Relaxed structures: I4/mmm Y2BiO2(101) on P-3m1 Tm2O2S(01-11)

2 cells of Y2BiO2(101) on 2 of Tm2O2S(01-11), with [11-1] along [2-1-10]; the film is strained by +3.0% and −3.3% in the plane and +0.8% along its normal. The learned potential PET-MAD placed the film on the substrate, for up to three pairs of terminations. DFT then relaxed up to 6 Å on each side of the interface, with the rest of the substrate held and the rest of the film rigid, and the same atoms of each slab alone.

The interface (8 Bi, 44 O, 14 S, 28 Tm and 16 Y atoms), relaxed in r2SCAN+rVV10:
110
Lattice="-7.4109 0 0 1.8527 -7.2256 0 0 0 48" pbc="T T F"
O -3.705 -2.661 6.991
O 0 -2.661 6.991
S -3.704 -5.898 7.614
S 0.001 -5.898 7.614
Tm -5.559 -3.677 7.635
Tm -1.853 -3.677 7.635
Tm -3.707 -0.739 8.025
Tm -0.001 -0.739 8.025
O -5.558 -1.711 8.772
O -1.853 -1.711 8.772
O -5.557 -4.208 9.833
O -1.851 -4.208 9.833
Tm -3.705 -5.208 10.578
Tm 0 -5.208 10.578
S -3.705 -0.077 10.774
S 0 -0.077 10.774
Tm -5.557 -2.202 10.931
Tm -1.851 -2.202 10.931
O -3.704 -3.213 11.64
O 0.002 -3.213 11.64
O -3.705 -5.65 12.866
O 0 -5.65 12.866
Tm -5.558 -6.631 13.574
Tm -1.853 -6.631 13.574
S -5.558 -1.525 13.717
S -1.853 -1.525 13.717
Tm -3.705 -3.645 13.86
Tm 0 -3.645 13.86
O -5.558 -4.626 14.568
O -1.853 -4.626 14.568
O -5.558 -7.075 15.742
O -1.853 -7.075 15.742
Tm -5.558 -0.831 16.449
Tm -1.853 -0.831 16.449
S -3.705 -2.95 16.592
S 0 -2.95 16.592
Tm -5.558 -5.07 16.736
Tm -1.853 -5.07 16.736
O -3.705 -6.051 17.443
O 0 -6.051 17.443
O -5.558 -1.275 18.617
O -1.853 -1.275 18.617
Tm -3.705 -2.256 19.324
Tm 0 -2.256 19.324
S -5.558 -4.375 19.468
S -1.853 -4.375 19.468
Tm -3.705 -6.495 19.611
Tm 0 -6.495 19.611
O -3.705 -0.25 20.318
O 0 -0.25 20.318
O -3.698 -2.695 21.497
O -0.009 -2.692 21.488
Tm -5.564 -3.685 22.17
Tm -1.848 -3.665 22.21
S -3.703 -5.805 22.347
S -0.004 -5.808 22.359
Tm -3.695 -0.691 22.505
Tm -0.014 -0.696 22.495
O -5.569 -1.674 23.169
O -1.845 -1.664 23.213
O -5.523 -4.157 24.29
O -1.865 -4.148 24.363
Tm -3.716 -5.087 25.013
Tm -0.039 -5.123 25.122
Tm -5.478 -2.174 25.281
S -3.765 -0.027 25.323
S -5.526 -7.168 25.403
Tm -1.89 -2.178 25.438
O 0.115 -3.087 25.92
O -3.741 -3.197 26.112
O -0.393 -5.42 27.298
O -1.597 -1.85 27.557
Y 0.905 -7.03 28.055
Y -0.037 -3.394 28.113
Y -3.253 -2.336 28.988
Y -2.314 -5.958 29.077
O -1.738 -3.897 29.339
O -2.648 -0.217 29.347
Bi -6.231 -1.191 30.04
Bi -5.329 -4.829 30.082
O -1.866 -5.827 31.184
O -2.791 -2.213 31.154
Y -1.269 -3.74 31.577
Y -2.183 -0.139 31.57
Y -3.501 -6.255 32.712
Y -4.427 -2.642 32.712
O -2.869 -4.155 33.033
O -3.795 -0.542 33.033
Bi 0.767 -5.132 33.958
Bi -0.16 -1.52 33.958
O -3.008 -6.108 34.882
O -3.934 -2.495 34.882
Y -2.378 -4.01 35.204
Y -3.305 -0.397 35.204
Y -4.574 -6.506 36.417
Y -5.5 -2.893 36.417
O -3.95 -4.423 36.758
O -4.877 -0.81 36.758
Bi -0.279 -5.388 37.709
Bi -1.206 -1.775 37.709
O -4.13 -6.396 38.605
O -5.057 -2.783 38.605
Y -3.506 -4.312 38.96
Y -4.432 -0.699 38.96
Y -5.448 -6.735 40.289
Y -6.375 -3.122 40.289
O -4.924 -4.676 40.613
O -5.851 -1.063 40.613
Bi -1.089 -5.609 40.757
Bi -2.015 -1.996 40.757

The slab of P-3m1 Tm2O2S(01-11) alone (28 O, 14 S and 28 Tm atoms), relaxed in r2SCAN+rVV10:
70
Lattice="-7.4109 0 0 1.8527 -7.2256 0 0 0 33.6" pbc="T T F"
O -3.705 -2.661 7.195
O 0 -2.661 7.195
S -3.704 -5.898 7.818
S 0.001 -5.898 7.818
Tm -5.559 -3.677 7.838
Tm -1.853 -3.677 7.838
Tm -3.707 -0.739 8.229
Tm -0.001 -0.739 8.229
O -5.558 -1.711 8.976
O -1.853 -1.711 8.976
O -5.557 -4.208 10.037
O -1.851 -4.208 10.037
Tm -3.705 -5.208 10.781
Tm 0 -5.208 10.781
S -3.705 -0.077 10.978
S 0 -0.077 10.978
Tm -5.557 -2.202 11.135
Tm -1.851 -2.202 11.135
O -3.704 -3.213 11.844
O 0.002 -3.213 11.844
O -3.705 -5.65 13.07
O 0 -5.65 13.07
Tm -5.558 -6.631 13.778
Tm -1.853 -6.631 13.778
S -5.558 -1.525 13.921
S -1.853 -1.525 13.921
Tm -3.705 -3.645 14.064
Tm 0 -3.645 14.064
O -5.558 -4.626 14.772
O -1.853 -4.626 14.772
O -5.558 -7.075 15.945
O -1.853 -7.075 15.945
Tm -5.558 -0.831 16.653
Tm -1.853 -0.831 16.653
S -3.705 -2.95 16.796
S 0 -2.95 16.796
Tm -5.558 -5.07 16.939
Tm -1.853 -5.07 16.939
O -3.705 -6.051 17.647
O 0 -6.051 17.647
O -5.558 -1.275 18.821
O -1.853 -1.275 18.821
Tm -3.705 -2.256 19.528
Tm 0 -2.256 19.528
S -5.558 -4.375 19.671
S -1.853 -4.375 19.671
Tm -3.705 -6.495 19.815
Tm 0 -6.495 19.815
O -3.705 -0.25 20.522
O 0 -0.25 20.522
O -3.705 -2.685 21.698
O 0 -2.685 21.698
Tm -5.558 -3.67 22.372
Tm -1.853 -3.67 22.372
S -3.705 -5.81 22.53
S 0 -5.81 22.53
Tm -3.705 -0.696 22.732
Tm 0 -0.696 22.732
O -5.558 -1.683 23.425
O -1.853 -1.683 23.425
O -5.558 -4.177 24.477
O -1.853 -4.177 24.477
Tm -3.705 -5.125 25.18
Tm 0 -5.125 25.18
S -5.558 -7.201 25.592
S -1.853 -7.201 25.592
Tm -5.558 -2.23 25.56
Tm -1.853 -2.231 25.56
O -3.706 -3.199 26.154
O 0 -3.199 26.154

The strained slab of I4/mmm Y2BiO2(101) alone (8 Bi, 16 O and 16 Y atoms), relaxed in r2SCAN+rVV10:
40
Lattice="-7.4109 0 0 1.8527 -7.2256 0 0 0 26.88" pbc="T T F"
O -0.749 -5.549 6.793
O -1.675 -1.937 6.793
Y 0.678 -7.108 7.299
Y -0.248 -3.495 7.299
Y -2.327 -5.956 8.436
Y -3.253 -2.343 8.436
O -1.725 -3.876 8.754
O -2.651 -0.263 8.754
Bi -5.369 -4.822 9.235
Bi -6.296 -1.21 9.236
O -1.878 -5.841 10.564
O -2.805 -2.228 10.564
Y -1.267 -3.759 10.974
Y -2.193 -0.146 10.974
Y -3.533 -6.277 12.082
Y -4.459 -2.664 12.082
O -2.901 -4.177 12.403
O -3.828 -0.564 12.403
Bi 0.735 -5.154 13.328
Bi -0.192 -1.541 13.328
O -3.04 -6.13 14.252
O -3.967 -2.517 14.252
Y -2.411 -4.032 14.573
Y -3.337 -0.419 14.573
Y -4.606 -6.528 15.786
Y -5.532 -2.915 15.786
O -3.982 -4.444 16.127
O -4.909 -0.832 16.127
Bi -0.312 -5.41 17.079
Bi -1.238 -1.797 17.079
O -4.162 -6.418 17.974
O -5.089 -2.805 17.974
Y -3.538 -4.333 18.33
Y -4.465 -0.721 18.33
Y -5.48 -6.757 19.659
Y -6.407 -3.144 19.659
O -4.957 -4.697 19.983
O -5.883 -1.085 19.983
Bi -1.121 -5.63 20.127
Bi -2.047 -2.018 20.127

The interface (8 Bi, 44 O, 14 S, 28 Tm and 16 Y atoms), relaxed in r2SCAN+rVV10:
110
Lattice="-7.4109 0 0 1.8527 -7.2256 0 0 0 48" pbc="T T F"
O -3.705 -2.661 6.696
O 0 -2.661 6.696
S -3.704 -5.898 7.318
S 0.001 -5.898 7.318
Tm -5.559 -3.677 7.339
Tm -1.853 -3.677 7.339
Tm -3.707 -0.739 7.729
Tm -0.001 -0.739 7.729
O -5.558 -1.711 8.477
O -1.853 -1.711 8.477
O -5.557 -4.208 9.537
O -1.851 -4.208 9.537
Tm -3.705 -5.208 10.282
Tm 0 -5.208 10.282
S -3.705 -0.077 10.478
S 0 -0.077 10.478
Tm -5.557 -2.202 10.635
Tm -1.851 -2.202 10.635
O -3.704 -3.213 11.344
O 0.002 -3.213 11.344
O -3.705 -5.65 12.571
O 0 -5.65 12.571
Tm -5.558 -6.631 13.278
Tm -1.853 -6.631 13.278
S -5.558 -1.525 13.421
S -1.853 -1.525 13.421
Tm -3.705 -3.645 13.565
Tm 0 -3.645 13.565
O -5.558 -4.626 14.272
O -1.853 -4.626 14.272
O -5.558 -7.075 15.446
O -1.853 -7.075 15.446
Tm -5.558 -0.831 16.153
Tm -1.853 -0.831 16.153
S -3.705 -2.95 16.297
S 0 -2.95 16.297
Tm -5.558 -5.07 16.44
Tm -1.853 -5.07 16.44
O -3.705 -6.051 17.147
O 0 -6.051 17.147
O -5.558 -1.275 18.321
O -1.853 -1.275 18.321
Tm -3.705 -2.256 19.028
Tm 0 -2.256 19.028
S -5.558 -4.375 19.172
S -1.853 -4.375 19.172
Tm -3.705 -6.495 19.315
Tm 0 -6.495 19.315
O -3.705 -0.25 20.022
O 0 -0.25 20.022
O -3.721 -2.689 21.188
O 0.011 -2.696 21.206
Tm -5.548 -3.663 21.92
Tm -1.867 -3.682 21.864
S 0 -5.796 22.042
S -3.711 -5.813 22.054
Tm -3.731 -0.693 22.193
Tm 0.02 -0.698 22.215
O -5.542 -1.676 22.947
O -1.873 -1.663 22.857
O -1.897 -4.176 23.979
O -5.505 -4.155 24.059
Tm -0.001 -5.087 24.658
Tm -3.736 -5.13 24.811
S 1.822 -7.209 24.977
Tm -1.811 -2.168 24.955
S -1.876 -7.182 25.067
Tm -5.56 -2.161 25.179
O -0.006 -3.115 25.507
O -3.616 -3.147 25.712
O -4.043 -5.421 27.46
O -5.179 -1.821 27.519
Y -2.604 -6.997 27.822
Bi -0.526 -4.483 27.937
Y -3.538 -3.325 27.895
Bi -1.442 -0.852 27.986
Y -5.367 -5.772 29.375
Y -6.359 -2.157 29.423
O -4.772 -3.685 29.688
O -5.645 -0.068 29.671
Bi -1.205 -4.776 30.846
Bi -2.147 -1.157 30.872
O -4.927 -5.679 31.578
O -5.847 -2.054 31.6
Y -3.361 -7.196 31.884
Y -4.294 -3.59 31.884
Y 0.977 -6.079 33.195
Y 0.051 -2.466 33.195
O -5.803 -3.979 33.516
O -6.729 -0.366 33.516
Bi -2.167 -4.956 34.441
Bi -3.093 -1.343 34.441
O 1.469 -5.931 35.365
O 0.543 -2.318 35.365
Y -5.312 -3.834 35.687
Y -6.238 -0.221 35.687
Y -0.169 -6.35 36.798
Y -1.095 -2.737 36.798
O 0.443 -4.269 37.224
O -0.484 -0.656 37.224
Bi -3.46 -5.281 38.501
Bi -4.387 -1.668 38.501
O 0.27 -6.239 39.05
O -0.656 -2.626 39.05
Y 0.868 -4.16 39.36
Y -0.059 -0.548 39.36
Y -1.185 -6.611 40.533
Y -2.111 -2.998 40.533
O -0.69 -4.559 41.014
O -1.616 -0.947 41.014

The strained slab of I4/mmm Y2BiO2(101) alone (8 Bi, 16 O and 16 Y atoms), relaxed in r2SCAN+rVV10:
40
Lattice="-7.4109 0 0 1.8527 -7.2256 0 0 0 26.88" pbc="T T F"
O -4.053 -5.432 6.883
Bi -0.485 -4.504 6.856
O -4.979 -1.819 6.883
Bi -1.412 -0.891 6.856
Y -2.607 -6.987 7.197
Y -3.533 -3.374 7.197
Y -5.454 -5.793 8.562
Y -6.38 -2.181 8.562
O -4.812 -3.704 8.904
O -5.739 -0.091 8.904
Bi -1.235 -4.698 9.79
Bi -2.162 -1.085 9.79
O -4.964 -5.668 10.759
O -5.891 -2.055 10.759
Y -3.408 -7.194 11.051
Y -4.335 -3.581 11.051
Y 0.894 -6.077 12.303
Y -0.033 -2.464 12.303
O -5.886 -3.977 12.624
O -6.812 -0.364 12.624
Bi -2.25 -4.955 13.549
Bi -3.176 -1.342 13.549
O 1.386 -5.93 14.473
O 0.46 -2.317 14.473
Y -5.395 -3.832 14.794
Y -6.321 -0.22 14.794
Y -0.252 -6.349 15.905
Y -1.178 -2.736 15.905
O 0.359 -4.267 16.331
O -0.567 -0.654 16.331
Bi -3.544 -5.28 17.609
Bi -4.47 -1.667 17.609
O 0.187 -6.238 18.158
O -0.739 -2.625 18.158
Y 0.784 -4.159 18.468
Y -0.142 -0.546 18.468
Y -1.268 -6.609 19.641
Y -2.195 -2.996 19.641
O -0.774 -4.558 20.121
O -1.7 -0.945 20.121

The interface (8 Bi, 44 O, 14 S, 28 Tm and 16 Y atoms), relaxed in r2SCAN+rVV10:
110
Lattice="-7.4109 0 0 1.8527 -7.2256 0 0 0 48" pbc="T T F"
O -3.705 -2.661 6.674
O 0 -2.661 6.674
S -3.704 -5.898 7.296
S 0.001 -5.898 7.296
Tm -5.559 -3.677 7.317
Tm -1.853 -3.677 7.317
Tm -3.707 -0.739 7.707
Tm -0.001 -0.739 7.707
O -5.558 -1.711 8.455
O -1.853 -1.711 8.455
O -5.557 -4.208 9.515
O -1.851 -4.208 9.515
Tm -3.705 -5.208 10.26
Tm 0 -5.208 10.26
S -3.705 -0.077 10.456
S 0 -0.077 10.456
Tm -5.557 -2.202 10.613
Tm -1.851 -2.202 10.613
O -3.704 -3.213 11.322
O 0.002 -3.213 11.322
O -3.705 -5.65 12.549
O 0 -5.65 12.549
Tm -5.558 -6.631 13.256
Tm -1.853 -6.631 13.256
S -5.558 -1.525 13.399
S -1.853 -1.525 13.399
Tm -3.705 -3.645 13.543
Tm 0 -3.645 13.543
O -5.558 -4.626 14.25
O -1.853 -4.626 14.25
O -5.558 -7.075 15.424
O -1.853 -7.075 15.424
Tm -5.558 -0.831 16.131
Tm -1.853 -0.831 16.131
S -3.705 -2.95 16.274
S 0 -2.95 16.274
Tm -5.558 -5.07 16.418
Tm -1.853 -5.07 16.418
O -3.705 -6.051 17.125
O 0 -6.051 17.125
O -5.558 -1.275 18.299
O -1.853 -1.275 18.299
Tm -3.705 -2.256 19.006
Tm 0 -2.256 19.006
S -5.558 -4.375 19.15
S -1.853 -4.375 19.15
Tm -3.705 -6.495 19.293
Tm 0 -6.495 19.293
O -3.705 -0.25 20
O 0 -0.25 20
O -3.71 -2.687 21.167
O 0.02 -2.691 21.175
Tm -1.849 -3.676 21.84
Tm -5.545 -3.661 21.887
S -3.697 -5.809 22.011
S 0.008 -5.798 22.016
Tm -3.716 -0.698 22.177
Tm 0.026 -0.687 22.188
O -1.85 -1.664 22.838
O -5.543 -1.669 22.914
O -1.841 -4.153 23.95
O -5.539 -4.144 24.024
Tm -3.701 -5.099 24.742
Tm 0.013 -5.09 24.656
Tm -1.762 -2.146 24.948
S -1.804 -7.184 25.045
S -0.008 -0.006 24.973
Tm -5.628 -2.179 25.131
O -0.033 -3.199 25.638
O -3.624 -3.026 25.585
O -3.776 -5.37 26.905
O -5.343 -1.899 27.483
Y -2.755 -7.051 27.652
Y -3.691 -3.412 27.735
Bi -2.017 -1.082 29.136
O -3.982 -7.213 29.493
Bi -1.098 -4.633 29.495
O -4.907 -3.865 29.52
Y -6.342 -2.16 29.5
Y -5.628 -5.863 30.049
Y -2.583 -7.003 31.305
Y -3.543 -3.366 31.311
O -5.166 -1.865 31.445
O -4.188 -5.482 31.59
Bi -0.372 -4.498 32.654
Bi -1.255 -0.852 32.831
O -3.173 -7.136 33.414
O -4.099 -3.523 33.414
Y -4.729 -5.621 33.735
Y -5.655 -2.008 33.735
Y -1.618 -6.713 34.978
Y -2.545 -3.1 34.978
O -3.176 -5.2 35.299
O -4.103 -1.587 35.299
Bi 0.599 -4.223 36.224
Bi -0.328 -0.61 36.224
O -2.083 -6.843 37.169
O -3.009 -3.23 37.169
Y -3.696 -5.331 37.425
Y -4.622 -1.718 37.425
Y -0.638 -6.472 38.865
Y -1.564 -2.859 38.865
O -2.188 -4.944 39.053
O -3.114 -1.331 39.053
Bi -5.906 -3.981 39.804
Bi -6.832 -0.368 39.804
O -1.484 -6.689 41.047
Y -2.954 -5.141 41.005
O -2.411 -3.076 41.047
Y -3.88 -1.528 41.005

The strained slab of I4/mmm Y2BiO2(101) alone (8 Bi, 16 O and 16 Y atoms), relaxed in r2SCAN+rVV10:
40
Lattice="-7.4109 0 0 1.8527 -7.2256 0 0 0 26.88" pbc="T T F"
O -4.539 -5.583 6.731
O -5.465 -1.97 6.731
Y -3.072 -7.132 6.804
Y -3.999 -3.52 6.804
Bi -1.142 -4.702 8.119
Bi -2.068 -1.089 8.12
O -4.84 -3.736 8.73
O -5.767 -0.123 8.73
Y -5.456 -5.819 8.865
Y -6.382 -2.206 8.865
Y -2.491 -6.984 10.436
Y -3.417 -3.371 10.436
O -4.119 -5.475 10.642
O -5.045 -1.863 10.642
Bi -0.277 -4.476 11.809
Bi -1.203 -0.864 11.809
O -3.086 -7.133 12.522
O -4.013 -3.521 12.522
Y -4.643 -5.618 12.844
Y -5.569 -2.006 12.844
Y -1.532 -6.71 14.087
Y -2.458 -3.097 14.087
O -3.09 -5.197 14.408
O -4.016 -1.584 14.408
Bi 0.685 -4.22 15.332
Bi -0.241 -0.607 15.332
O -1.996 -6.84 16.278
O -2.923 -3.227 16.278
Y -3.609 -5.328 16.533
Y -4.535 -1.715 16.533
Y -0.551 -6.47 17.974
Y -1.477 -2.857 17.974
O -2.101 -4.941 18.162
O -3.028 -1.329 18.162
Bi -5.819 -3.978 18.912
Bi -6.745 -0.365 18.912
Y -2.867 -5.138 20.113
Y -3.793 -1.525 20.113
O -1.398 -6.687 20.156
O -2.324 -3.074 20.156
